Relaxed crystal structures

ZnInPS (R3m), relaxed in HSE06:
{"group": "R3m", "cell": {"a": 4.043, "c": 19.589}, "sites": [["Zn", "3a", 0, 0, 0], ["In", "3a", 0, 0, 0.4979], ["P", "3a", 0, 0, 0.1203], ["S", "3a", 0, 0, 0.6275]]}

In2S (P-3m1), relaxed in HSE06:
{"group": "P-3m1", "cell": {"a": 3.984, "c": 5.655}, "sites": [["S", "1a", 0, 0, 0], ["In", "2d", "1/3", "2/3", 0.2947]]}

HgIn2S2 (P-3m1), relaxed in HSE06:
{"group": "P-3m1", "cell": {"a": 3.883, "c": 11.775}, "sites": [["Hg", "1a", 0, 0, 0], ["In", "2c", 0, 0, 0.2349], ["S", "2d", "1/3", "2/3", 0.3334]]}

CaIn4Te3 (I4/mcm), relaxed in HSE06:
{"group": "I4/mcm", "cell": {"a": 8.788, "c": 12.748}, "sites": [["Ca", "4c", 0, 0, 0], ["In", "16l", 0.1465, 0.6465, 0.1652], ["Te", "4a", 0, 0, 0.25], ["Te", "8h", 0.334, 0.834, 0]]}

InSi8P (R3m), relaxed in HSE06:
{"group": "R3m", "cell": {"a": 3.897, "c": 48.145}, "sites": [["In", "3a", 0, 0, 0], ["P", "3a", 0, 0, 0.3559], ["Si", "3a", 0, 0, 0.9461], ["Si", "3a", 0, 0, 0.1498], ["Si", "3a", 0, 0, 0.1988], ["Si", "3a", 0, 0, 0.4025], ["Si", "3a", 0, 0, 0.548], ["Si", "3a", 0, 0, 0.5969], ["Si", "3a", 0, 0, 0.7516], ["Si", "3a", 0, 0, 0.8005]]}

AgInS2 (Fd-3m), relaxed in HSE06:
{"group": "Fd-3m", "origin": 2, "cell": {"a": 10.85}, "sites": [["Ag", "16c", 0, 0, 0], ["In", "16d", 0.5, 0.5, 0.5], ["S", "32e", 0.2563, 0.2563, 0.2563]]}

Ag2ScInS4 (Imma), relaxed in HSE06:
{"group": "Imma", "cell": {"a": 7.675, "b": 7.615, "c": 10.814}, "sites": [["In", "4a", 0, 0, 0], ["Sc", "4d", 0.25, 0.25, 0.75], ["Ag", "4b", 0, 0, 0.5], ["Ag", "4c", 0.25, 0.25, 0.25], ["S", "8h", 0, 0.9822, 0.2474], ["S", "8i", 0.2343, 0.25, 0.993]]}

NaAg3In4S8 (R-3m), relaxed in HSE06:
{"group": "R-3m", "cell": {"a": 7.702, "c": 18.796}, "sites": [["Na", "3a", 0, 0, 0], ["Ag", "9d", 0.5, 0, 0.5], ["In", "3b", 0, 0, 0.5], ["In", "9e", 0.5, 0, 0], ["S", "6c", 0, 0, 0.2574], ["S", "18h", 0.1764, 0.8236, 0.0825]]}

NaAgIn2S4 (Imma), relaxed in r2SCAN:
{"group": "Imma", "cell": {"a": 7.705, "b": 7.737, "c": 10.874}, "sites": [["In", "4a", 0, 0, 0], ["In", "4d", 0.25, 0.25, 0.75], ["Ag", "4b", 0, 0, 0.5], ["Na", "4c", 0.25, 0.25, 0.25], ["S", "8h", 0, 0.9838, 0.2475], ["S", "8i", 0.2375, 0.25, 0.9916]]}

Ag3Mg2In3S8 (R-3m), relaxed in r2SCAN:
{"group": "R-3m", "cell": {"a": 7.563, "c": 18.831}, "sites": [["Mg", "3a", 0, 0, 0], ["Ag", "9d", 0.5, 0, 0.5], ["Mg", "3b", 0, 0, 0.5], ["In", "9e", 0.5, 0, 0], ["S", "6c", 0, 0, 0.2559], ["S", "18h", 0.1692, 0.8308, 0.0804]]}

InSi4P (C2), relaxed in r2SCAN:
{"group": "C2", "cell": {"a": 5.637, "b": 9.503, "c": 5.254, "beta": 92.56}, "sites": [["In", "2a", 0, 0.2324, 0], ["P", "2b", 0, 0.7821, 0.5], ["Si", "4c", 0.6355, 0.1241, 0.1828], ["Si", "4c", 0.6493, 0.8977, 0.3535]]}

AgMg2InS4 (Cmmm), relaxed in HSE06:
{"group": "Cmmm", "cell": {"a": 7.576, "b": 10.648, "c": 3.743}, "sites": [["In", "2a", 0, 0, 0], ["Ag", "2b", 0.5, 0, 0], ["Mg", "4f", 0.25, 0.25, 0.5], ["S", "4i", 0, 0.2463, 0], ["S", "4h", 0.2382, 0, 0.5]]}
